Relaxed structures: P42/mnm TiO2(110) on P63/m Si3N4(11-20)

2 cells of TiO2(110) on 1 of Si3N4(11-20), with [001] along [0001]; the film is strained by +1.4% and −1.8% in the plane and +0.8% along its normal. The learned potential PET-MAD placed the film on the substrate, for up to three pairs of terminations. DFT then relaxed up to 6 Å on each side of the interface, with the rest of the substrate held and the rest of the film rigid, and the same atoms of each slab alone.

The strained slab of P42/mnm TiO2(110) alone (48 O and 24 Ti atoms), relaxed in r2SCAN+rVV10:
72
Lattice="2.9027 0 0 0 13.1585 0 0 0 32" pbc="T T F"
O 0.72 1.659 6.563
O 0.72 8.239 6.563
Ti 2.172 1.664 7.649
Ti 2.172 8.243 7.649
O 2.171 3.717 7.679
O 2.171 6.183 7.683
O 2.171 10.297 7.679
O 2.171 12.762 7.683
Ti 0.721 4.952 8
Ti 0.721 11.531 8
O 0.72 1.657 9.12
O 0.72 8.237 9.12
O 0.72 4.942 9.814
O 0.72 11.521 9.814
Ti 0.72 1.571 10.982
Ti 0.72 8.15 10.982
O 2.171 0.342 11.085
O 2.171 2.965 11.098
O 2.171 6.921 11.086
O 2.171 9.544 11.098
Ti 2.171 4.827 11.173
Ti 2.172 11.406 11.172
O 0.72 4.949 12.368
O 0.72 11.528 12.368
O 0.72 1.656 13.082
O 0.72 8.236 13.082
Ti 2.171 1.658 14.36
O 2.171 3.664 14.36
Ti 0.72 4.947 14.36
O 2.172 6.23 14.36
Ti 2.171 8.237 14.36
O 2.171 10.243 14.36
Ti 0.72 11.527 14.36
O 2.172 12.81 14.36
O 0.72 1.659 15.639
O 0.72 8.238 15.639
O 0.72 4.946 16.353
O 0.72 11.525 16.353
O 2.171 0.375 17.631
Ti 0.72 1.658 17.631
O 2.172 2.941 17.631
Ti 2.171 4.947 17.631
O 2.171 6.954 17.631
Ti 0.72 8.237 17.631
O 2.172 9.52 17.631
Ti 2.171 11.527 17.631
O 0.72 4.949 18.91
O 0.72 11.528 18.91
O 0.72 1.656 19.623
O 0.72 8.236 19.623
Ti 2.171 1.658 20.814
Ti 2.171 8.237 20.814
O 2.17 3.63 20.913
O 2.171 6.263 20.915
O 2.17 10.209 20.913
O 2.171 12.842 20.915
Ti 0.734 4.947 21.024
Ti 0.734 11.527 21.024
O 0.719 1.656 22.171
O 0.719 8.236 22.171
O 0.72 4.947 22.888
O 0.72 11.526 22.888
Ti 0.726 1.657 23.98
Ti 0.726 8.236 23.98
O 2.177 0.421 24.307
O 2.178 2.888 24.304
O 2.177 7.001 24.307
O 2.178 9.467 24.304
Ti 2.186 4.949 24.356
Ti 2.186 11.529 24.356
O 0.728 4.943 25.441
O 0.728 11.523 25.441

The interface (40 N, 48 O, 30 Si and 24 Ti atoms), relaxed in r2SCAN+rVV10:
142
Lattice="2.9027 0 0 0 13.1585 0 0 0 53.76" pbc="T T F"
N 2.174 0.31 6.916
Si 0.723 1.399 6.908
Si 2.177 12.026 7.734
N 0.725 11.304 8.12
N 0.723 2.19 8.414
Si 2.175 2.754 9.25
N 0.726 8.762 9.428
N 2.178 4.4 9.468
Si 0.726 10.371 9.742
N 2.176 11.067 10.419
N 2.176 1.888 10.779
Si 0.725 7.73 10.777
N 2.176 6.799 10.89
Si 2.176 5.08 11.017
Si 0.725 1.514 11.635
N 0.725 4.628 11.887
Si 2.177 12.023 11.879
N 0.725 12.953 11.86
N 0.725 8.768 12.223
Si 2.177 9.241 13.014
N 0.726 2.193 13.231
N 2.177 10.965 13.231
Si 0.726 3.907 13.446
N 2.177 4.407 14.253
N 2.177 0.201 14.637
Si 0.726 1.149 14.608
N 2.177 8.551 14.601
Si 2.177 11.636 14.823
Si 0.726 8.101 15.437
N 0.726 6.378 15.623
Si 2.177 5.43 15.652
N 0.726 11.187 15.659
N 0.726 2.172 16.007
Si 2.177 2.672 16.814
N 2.177 4.386 17.029
N 0.726 8.772 17.029
Si 0.726 10.487 17.244
N 2.177 10.986 18.052
N 2.177 1.972 18.399
N 2.177 6.78 18.435
Si 0.726 7.729 18.406
Si 2.177 5.057 18.622
Si 0.726 1.522 19.235
N 0.726 12.958 19.422
N 0.726 4.608 19.457
Si 2.177 12.009 19.451
N 0.726 8.752 19.805
Si 2.177 9.251 20.613
N 0.726 2.204 20.808
N 2.177 10.969 20.844
Si 0.726 3.924 21.043
N 2.177 4.415 21.839
N 2.177 0.207 22.196
Si 0.725 1.147 22.153
N 2.177 8.536 22.198
Si 2.177 11.655 22.434
Si 0.725 8.074 23.059
N 0.725 6.357 23.23
Si 2.177 5.42 23.282
N 0.726 11.273 23.317
N 0.726 2.177 23.537
Si 2.177 2.711 24.3
N 0.725 8.768 24.634
N 2.177 4.368 24.653
Si 0.726 10.434 24.842
N 2.177 10.973 25.717
N 2.176 1.773 25.818
Si 0.725 1.498 26.631
Si 2.177 11.986 27.032
N 0.725 12.956 27.167
O 0.725 2.424 28.007
O 0.725 9.232 28
O 2.176 11.407 28.657
O 2.176 4.65 29.04
O 2.176 7.173 29.126
Ti 2.176 9.112 29.087
Ti 2.176 2.746 29.346
Ti 0.725 5.912 29.413
O 2.176 0.724 29.465
Ti 0.725 12.663 29.462
O 0.725 9.301 30.531
O 0.725 2.773 30.565
O 0.725 5.843 31.215
O 0.725 12.325 31.249
Ti 0.725 9.159 32.447
O 2.177 1.279 32.492
O 2.177 7.852 32.482
Ti 0.726 2.578 32.609
O 2.175 3.882 32.582
Ti 2.177 5.87 32.61
O 2.175 10.455 32.589
Ti 2.177 12.395 32.623
O 0.725 5.872 33.831
O 0.725 12.452 33.831
O 0.725 2.58 34.544
O 0.725 9.159 34.544
O 2.177 0.575 35.823
Ti 2.176 2.581 35.823
O 2.175 4.588 35.823
Ti 0.725 5.871 35.823
O 2.177 7.154 35.823
Ti 2.176 9.161 35.823
O 2.175 11.167 35.823
Ti 0.725 12.45 35.823
O 0.725 2.583 37.101
O 0.725 9.162 37.101
O 0.725 5.87 37.815
O 0.725 12.449 37.815
O 2.175 1.298 39.093
Ti 0.725 2.582 39.094
O 2.177 3.864 39.094
Ti 2.176 5.871 39.094
O 2.175 7.878 39.093
Ti 0.725 9.161 39.094
O 2.177 10.444 39.094
Ti 2.176 12.45 39.094
O 0.725 5.872 40.372
O 0.725 12.452 40.372
O 0.725 2.58 41.086
O 0.725 9.159 41.086
Ti 2.176 2.582 42.276
Ti 2.176 9.161 42.276
O 2.175 0.607 42.377
O 2.175 4.553 42.376
O 2.175 7.187 42.377
O 2.175 11.133 42.376
Ti 0.739 5.871 42.487
Ti 0.739 12.45 42.487
O 0.724 2.58 43.633
O 0.724 9.159 43.633
O 0.725 5.871 44.351
O 0.725 12.45 44.351
Ti 0.731 2.581 45.443
Ti 0.731 9.16 45.443
O 2.182 1.345 45.77
O 2.183 3.812 45.767
Ti 2.19 5.873 45.819
O 2.182 7.924 45.77
O 2.183 10.391 45.767
Ti 2.19 12.453 45.819
O 0.732 5.867 46.904
O 0.732 12.446 46.904
